Relaxed surfaces of Al4SiC4 (Pnma)

Miller indices refer to the conventional cell with roughly a = 21.7 Å, b = 3.3 Å, c = 5.7 Å. A slab's termination, or an adsorbate's site, needn't be the most stable one. Unless it was free, the lattice is the bulk crystal's, which may come from another functional.

A (100) slab (16 Al, 16 C and 4 Si atoms), relaxed in r2SCAN with the first 20 atoms held:
36
Lattice="3.2634 0 0 0 5.6898 0 0 0 33.7444" pbc="T T F"
Al 0.816 5.24 11.489
Al 2.448 2.34 11.558
C 2.448 4.276 12.493
C 0.816 1.414 12.55
Al 0.816 3.35 13.484
Al 2.448 0.449 13.554
C 0.816 3.392 15.416
C 2.448 0.399 15.491
Al 0.816 1.445 15.91
Si 2.448 4.26 15.958
Al 2.448 0.464 17.786
C 2.448 4.256 17.859
C 0.816 1.411 18.009
Al 0.816 3.309 18.083
Si 0.816 1.416 19.91
Al 2.448 4.29 19.959
C 0.816 3.244 20.377
C 2.448 0.547 20.452
Al 0.816 3.294 22.315
Al 2.448 0.505 22.384
Al 2.448 2.367 6.828
Al 0.816 5.221 6.833
C 2.448 4.254 6.953
C 0.816 1.423 7.107
Si 0.816 1.407 9.005
Al 2.448 4.248 8.981
C 2.448 2.291 9.61
C 0.816 5.298 9.578
C 0.816 1.427 23.43
C 2.448 4.261 23.357
Al 2.448 2.41 24.342
Al 0.816 5.184 24.338
C 2.448 2.473 26.336
C 0.816 5.18 26.353
Al 0.816 1.461 26.547
Si 2.448 4.287 26.674

A (001) slab (32 Al, 32 C and 8 Si atoms), relaxed in r2SCAN:
72
Lattice="3.2634 0 0 0 21.6519 0 0 0 24.5023" pbc="T T F"
Al 2.448 16.708 7.023
C 2.448 18.668 7.144
C 2.448 13.611 7.188
Al 2.448 11.756 7.317
Al 2.448 20.523 7.323
Si 0.816 14.21 7.842
C 0.816 16.141 7.825
C 0.816 5.422 7.85
Si 0.816 3.67 8.124
Al 0.816 7.405 8.054
C 0.816 10.778 8.143
Al 0.816 18.344 8.149
C 0.816 21.54 8.118
C 2.448 2.927 8.683
Al 2.448 0.934 8.844
Al 2.448 5.63 8.875
C 2.448 7.855 8.935
Al 2.448 9.836 8.987
C 0.816 13.848 9.846
Al 0.816 15.967 9.795
Al 0.816 11.91 9.873
Al 0.816 20.702 9.992
C 0.816 18.773 10.114
Al 2.448 3.414 10.767
C 2.448 5.495 10.787
Si 2.448 7.385 10.834
C 2.448 16.307 10.797
C 2.448 0.081 10.869
C 2.448 10.863 10.859
Al 2.448 14.208 10.875
Si 2.448 18.19 10.883
C 0.816 7.942 11.637
C 0.816 2.996 11.745
Al 0.816 9.9 11.741
Al 0.816 1.036 11.805
Al 0.816 5.28 11.792
Al 2.448 16.372 12.711
Al 2.448 20.616 12.697
Al 2.448 11.752 12.762
C 2.448 18.656 12.758
C 2.448 13.71 12.865
Si 0.816 3.462 13.619
Al 0.816 7.444 13.628
C 0.816 10.789 13.644
C 0.816 21.571 13.633
C 0.816 5.345 13.705
Si 0.816 14.267 13.668
C 0.816 16.156 13.716
Al 0.816 18.238 13.735
C 2.448 2.879 14.388
Al 2.448 0.95 14.511
Al 2.448 9.742 14.629
Al 2.448 5.685 14.707
C 2.448 7.804 14.656
Al 0.816 11.816 15.515
C 0.816 13.796 15.567
Al 0.816 16.022 15.627
Al 0.816 20.718 15.658
C 0.816 18.725 15.82
C 2.448 0.112 16.384
Al 2.448 3.308 16.353
C 2.448 10.874 16.359
Al 2.448 14.247 16.448
Si 2.448 17.982 16.378
C 2.448 5.511 16.677
Si 2.448 7.442 16.66
C 2.448 16.23 16.652
Al 0.816 1.129 17.179
Al 0.816 9.896 17.186
C 0.816 8.041 17.314
C 0.816 2.984 17.358
Al 0.816 4.944 17.479

A (011) slab (64 Al, 64 C and 16 Si atoms), relaxed in r2SCAN:
144
Lattice="6.5592 0 0 0 21.6519 0 0 0 24.3721" pbc="T T F"
C 0.922 13.96 7.106
Al 4.128 16.195 7.116
Al 0.848 16.283 7.116
C 4.202 18.518 7.106
C 4.057 13.956 7.192
C 0.778 18.522 7.192
Al 0.88 12.078 7.264
Al 4.112 12.072 7.286
Al 0.833 20.406 7.286
Al 4.159 20.4 7.264
C 2.483 5.32 7.675
C 5.762 5.506 7.675
Al 5.78 3.527 7.856
Al 2.501 7.299 7.856
Si 2.482 3.548 8.019
Si 5.762 7.277 8.019
C 2.498 10.997 8.054
C 5.778 11.054 8.053
Si 2.46 14.329 8.063
Al 5.798 14.28 8.051
C 2.487 16.189 8.079
C 5.766 16.289 8.079
Si 5.739 18.149 8.063
Al 2.518 18.197 8.051
C 2.498 21.423 8.053
C 5.778 21.481 8.054
C 4.084 2.872 8.544
C 0.804 7.954 8.544
C 0.895 2.883 8.693
Al 0.847 5.435 8.669
Al 4.126 5.391 8.669
C 4.175 7.943 8.693
Al 0.878 0.853 8.791
Al 4.119 0.866 8.753
Al 0.839 9.96 8.753
Al 4.157 9.973 8.791
Al 2.481 11.864 9.905
Al 5.798 11.92 9.919
Al 2.519 20.558 9.919
Al 5.76 20.614 9.905
C 2.416 13.79 9.998
Al 5.783 16.103 9.978
Al 2.504 16.374 9.978
C 5.695 18.688 9.998
C 5.855 13.846 10.06
C 2.575 18.632 10.06
Si 0.839 3.428 10.647
Al 4.168 3.375 10.595
C 0.851 5.341 10.562
C 4.13 5.485 10.562
Si 4.119 7.398 10.647
Al 0.888 7.451 10.595
C 4.136 0.021 10.795
C 0.857 10.805 10.795
C 4.151 10.859 10.797
C 0.872 21.619 10.797
Al 4.121 14.239 10.913
Si 0.869 14.293 10.945
Al 0.841 18.239 10.913
Si 4.149 18.184 10.945
C 0.868 16.181 10.956
C 4.148 16.297 10.956
C 5.842 2.896 11.549
C 2.444 2.962 11.465
Al 2.499 5.257 11.543
Al 5.778 5.569 11.543
C 2.562 7.93 11.549
C 5.723 7.864 11.465
Al 5.808 0.942 11.688
Al 2.486 0.997 11.657
Al 5.766 9.829 11.657
Al 2.528 9.884 11.688
Al 0.849 11.768 12.684
Al 4.17 11.823 12.716
Al 0.89 20.655 12.716
Al 4.128 20.709 12.684
C 0.815 13.722 12.823
Al 4.158 16.083 12.829
Al 0.878 16.395 12.829
C 4.094 18.756 12.823
C 4.213 13.788 12.907
C 0.933 18.69 12.907
Si 5.787 3.467 13.427
C 5.788 5.355 13.416
C 2.508 5.471 13.416
Si 2.508 7.358 13.427
Al 2.535 3.413 13.459
Al 5.815 7.413 13.459
C 2.505 0.033 13.575
C 2.52 10.847 13.577
C 5.784 10.793 13.575
C 5.8 21.631 13.577
Si 5.817 14.254 13.725
Si 2.537 18.224 13.725
Al 2.488 14.201 13.777
C 5.806 16.167 13.81
C 2.526 16.311 13.81
Al 5.768 18.277 13.777
C 0.802 3.02 14.312
C 4.081 7.806 14.312
C 4.241 2.964 14.374
Al 0.873 5.278 14.394
Al 4.153 5.548 14.394
C 0.961 7.862 14.374
Al 4.176 1.038 14.467
Al 0.858 1.094 14.453
Al 4.137 9.732 14.453
Al 0.896 9.788 14.467
Al 2.538 11.692 15.619
Al 5.779 11.679 15.581
Al 2.499 20.799 15.581
Al 5.817 20.786 15.619
C 5.761 13.709 15.679
Al 2.53 16.217 15.703
Al 5.81 16.261 15.703
C 2.482 18.769 15.679
C 2.572 13.698 15.828
C 5.852 18.78 15.828
C 0.879 0.229 16.319
C 4.158 0.171 16.318
Al 0.858 3.454 16.321
Si 4.197 3.503 16.309
C 4.17 5.363 16.293
C 0.89 5.463 16.293
Si 0.917 7.323 16.309
Al 4.138 7.372 16.321
C 4.158 10.597 16.319
C 0.878 10.655 16.318
Si 4.174 14.374 16.354
Si 0.894 18.103 16.354
Al 0.876 14.353 16.516
Al 4.156 18.125 16.516
C 4.174 16.146 16.697
C 0.894 16.332 16.697
Al 2.544 1.246 17.086
Al 5.777 1.252 17.108
Al 2.497 9.574 17.108
Al 5.823 9.58 17.086
C 2.599 3.13 17.18
C 5.879 7.696 17.18
C 5.734 3.134 17.266
Al 2.528 5.369 17.256
Al 5.808 5.457 17.256
C 2.454 7.692 17.266

A (101) slab (32 Al, 32 C and 8 Si atoms), relaxed in r2SCAN:
72
Lattice="3.2634 0 0 0 22.387 0 0 0 26.8555" pbc="T T F"
Al 2.448 16.548 7.054
C 0.816 17.153 7.722
C 2.448 14.694 7.806
Al 2.448 12.938 8.487
Si 0.816 15.397 8.569
Al 0.816 22.377 8.857
Al 0.816 18.416 9.204
C 0.816 20.525 9.162
Al 2.448 5.282 9.346
C 2.448 1.14 9.395
C 0.816 12.212 9.504
C 0.816 4.29 9.578
Al 0.816 2.348 9.843
Si 2.448 20.267 10.099
Al 0.816 8.894 10.436
C 0.816 15.502 10.406
C 2.448 18.386 10.387
C 0.816 6.914 10.585
Al 2.448 11.491 10.589
Al 0.816 13.683 10.988
Al 2.448 16.402 11.003
C 2.448 9.59 11.1
Si 0.816 5.125 11.281
Al 2.448 0.636 11.38
Al 2.448 7.276 11.666
C 2.448 21.13 11.798
C 0.816 1.85 12.075
C 2.448 12.921 12.142
C 2.448 4.88 12.21
Al 2.448 18.837 12.277
Al 2.448 2.967 12.726
Al 0.816 20.922 12.827
Si 2.448 9.616 13.062
C 2.448 16.397 13.133
Al 0.816 12.259 13.305
C 0.816 18.937 13.341
C 2.448 7.788 13.515
Al 2.448 14.466 13.55
C 0.816 10.328 13.723
Si 0.816 17.109 13.794
Al 2.448 5.803 14.029
Al 0.816 1.371 14.129
Al 0.816 7.889 14.579
C 0.816 21.845 14.646
C 0.816 13.804 14.714
C 2.448 2.488 14.78
C 0.816 5.595 15.057
Al 0.816 19.45 15.189
Al 0.816 3.702 15.475
Si 2.448 21.6 15.575
C 0.816 17.136 15.756
Al 0.816 10.323 15.853
Al 2.448 13.042 15.868
Al 0.816 15.235 16.267
C 2.448 19.812 16.271
C 2.448 11.223 16.449
Al 2.448 17.832 16.42
C 0.816 8.34 16.469
Si 0.816 6.458 16.757
Al 2.448 1.99 17.012
C 2.448 0.048 17.278
C 2.448 14.514 17.351
C 0.816 3.198 17.46
Al 0.816 21.443 17.51
C 2.448 6.201 17.694
Al 2.448 8.31 17.651
Al 2.448 4.348 17.999
Si 2.448 11.328 18.286
Al 0.816 13.788 18.368
C 0.816 12.032 19.049
C 2.448 9.573 19.134
Al 0.816 10.177 19.801

A (102) slab (64 Al, 64 C and 16 Si atoms), relaxed in r2SCAN:
144
Lattice="3.2634 0 0 0 43.676 0 0 0 26.7715" pbc="T T F"
Al 0.816 43.197 7.251
Al 2.448 16.145 7.434
C 0.816 41.336 7.352
Al 0.816 38.33 7.592
C 2.448 0.596 7.936
C 0.816 36.392 7.948
C 2.448 14.215 7.96
Si 2.448 40.858 8.096
C 0.816 16.667 8.168
Al 2.448 4.663 8.346
Al 2.448 12.39 8.428
Al 0.816 34.575 8.352
C 2.448 38.955 8.351
Al 0.816 1.71 8.532
C 0.816 3.674 8.482
Si 0.816 14.823 8.802
Al 2.448 36.842 8.907
C 0.816 11.549 9.35
C 2.448 33.659 9.27
C 2.448 28.146 9.669
Si 2.448 29.922 9.724
C 0.816 6.169 9.803
Al 0.816 17.737 9.794
Al 2.448 43.435 9.797
Al 0.816 8.149 9.875
C 0.816 19.843 10.013
Al 0.816 21.72 9.952
C 2.448 41.505 10.044
Al 2.448 26.214 10.114
Al 0.816 32.718 10.118
C 0.816 30.715 10.195
Si 0.816 4.312 10.267
Al 2.448 10.703 10.342
Al 2.448 39.387 10.269
C 2.448 8.758 10.624
C 0.816 14.706 10.637
C 2.448 22.792 10.637
C 0.816 0.924 10.665
Al 0.816 28.085 10.709
Al 2.448 6.41 10.904
Si 2.448 19.465 10.91
C 2.448 36.651 10.917
Al 0.816 12.83 11
C 2.448 17.565 10.965
C 0.816 25.835 11.035
Al 2.448 34.723 11.026
Al 0.816 41.269 11.105
C 2.448 3.934 11.156
Al 2.448 15.523 11.345
Al 0.816 23.88 11.335
C 0.816 39.18 11.304
Al 2.448 1.96 11.407
Si 0.816 37.322 11.61
C 0.816 33.805 12.024
C 2.448 11.937 12.054
Al 0.816 30.491 12.327
Al 0.816 0.23 12.64
Si 2.448 8.547 12.576
Al 2.448 22.012 12.55
C 0.816 28.423 12.589
C 2.448 20.092 12.706
C 2.448 6.681 12.803
Al 2.448 17.796 12.9
Si 0.816 26.555 12.867
C 0.816 41.993 13.033
Al 2.448 4.651 13.058
Al 0.816 11.139 13.13
Al 2.448 32.974 13.069
C 2.448 31.021 13.243
Al 0.816 39.356 13.206
C 0.816 9.176 13.318
C 0.816 23.136 13.348
C 2.448 1.296 13.423
C 2.448 15.257 13.454
C 0.816 37.088 13.528
Al 2.448 13.293 13.642
Al 2.448 28.752 13.566
Al 0.816 19.781 13.714
C 2.448 26.115 13.738
Al 0.816 35.134 13.703
Al 0.816 6.637 13.871
Si 2.448 41.553 13.904
C 0.816 17.751 13.968
C 0.816 4.341 14.065
Al 2.448 24.202 14.131
Al 0.816 2.42 14.221
Si 0.816 15.885 14.196
C 2.448 39.686 14.183
Al 2.448 37.618 14.444
C 0.816 12.495 14.717
C 2.448 34.303 14.748
Si 2.448 30.786 15.162
Al 2.448 0.552 15.437
Al 0.816 8.909 15.427
Al 0.816 22.473 15.365
C 2.448 28.928 15.468
C 0.816 20.499 15.616
Al 2.448 26.839 15.667
Al 0.816 33.385 15.746
C 2.448 42.273 15.737
C 0.816 6.867 15.806
Al 2.448 11.602 15.772
Si 0.816 4.967 15.861
Al 0.816 18.022 15.868
C 0.816 31.458 15.855
C 0.816 1.641 16.135
C 2.448 9.727 16.134
C 0.816 15.674 16.148
C 2.448 23.509 16.106
Al 2.448 40.023 16.063
Al 0.816 13.729 16.43
Si 2.448 20.12 16.505
Al 0.816 28.721 16.502
C 2.448 37.393 16.576
C 0.816 26.603 16.727
Al 2.448 35.391 16.654
Al 0.816 41.894 16.657
Al 2.448 2.712 16.82
C 2.448 4.59 16.758
Al 2.448 16.283 16.896
Al 2.448 6.695 16.978
C 2.448 18.263 16.969
Al 0.816 24.673 16.974
Si 0.816 38.186 17.048
C 0.816 39.962 17.102
C 2.448 12.883 17.422
C 0.816 34.449 17.501
Al 0.816 31.266 17.865
Si 2.448 9.61 17.97
Al 2.448 22.722 18.239
Al 0.816 12.042 18.344
C 2.448 20.758 18.29
Al 0.816 19.769 18.426
C 0.816 29.153 18.421
Al 2.448 33.533 18.419
C 2.448 7.766 18.603
Si 0.816 27.25 18.675
C 0.816 10.217 18.812
C 0.816 23.836 18.836
C 2.448 31.716 18.823
Al 2.448 29.778 19.179
Al 0.816 8.287 19.338
C 2.448 26.773 19.42
Al 2.448 24.911 19.521
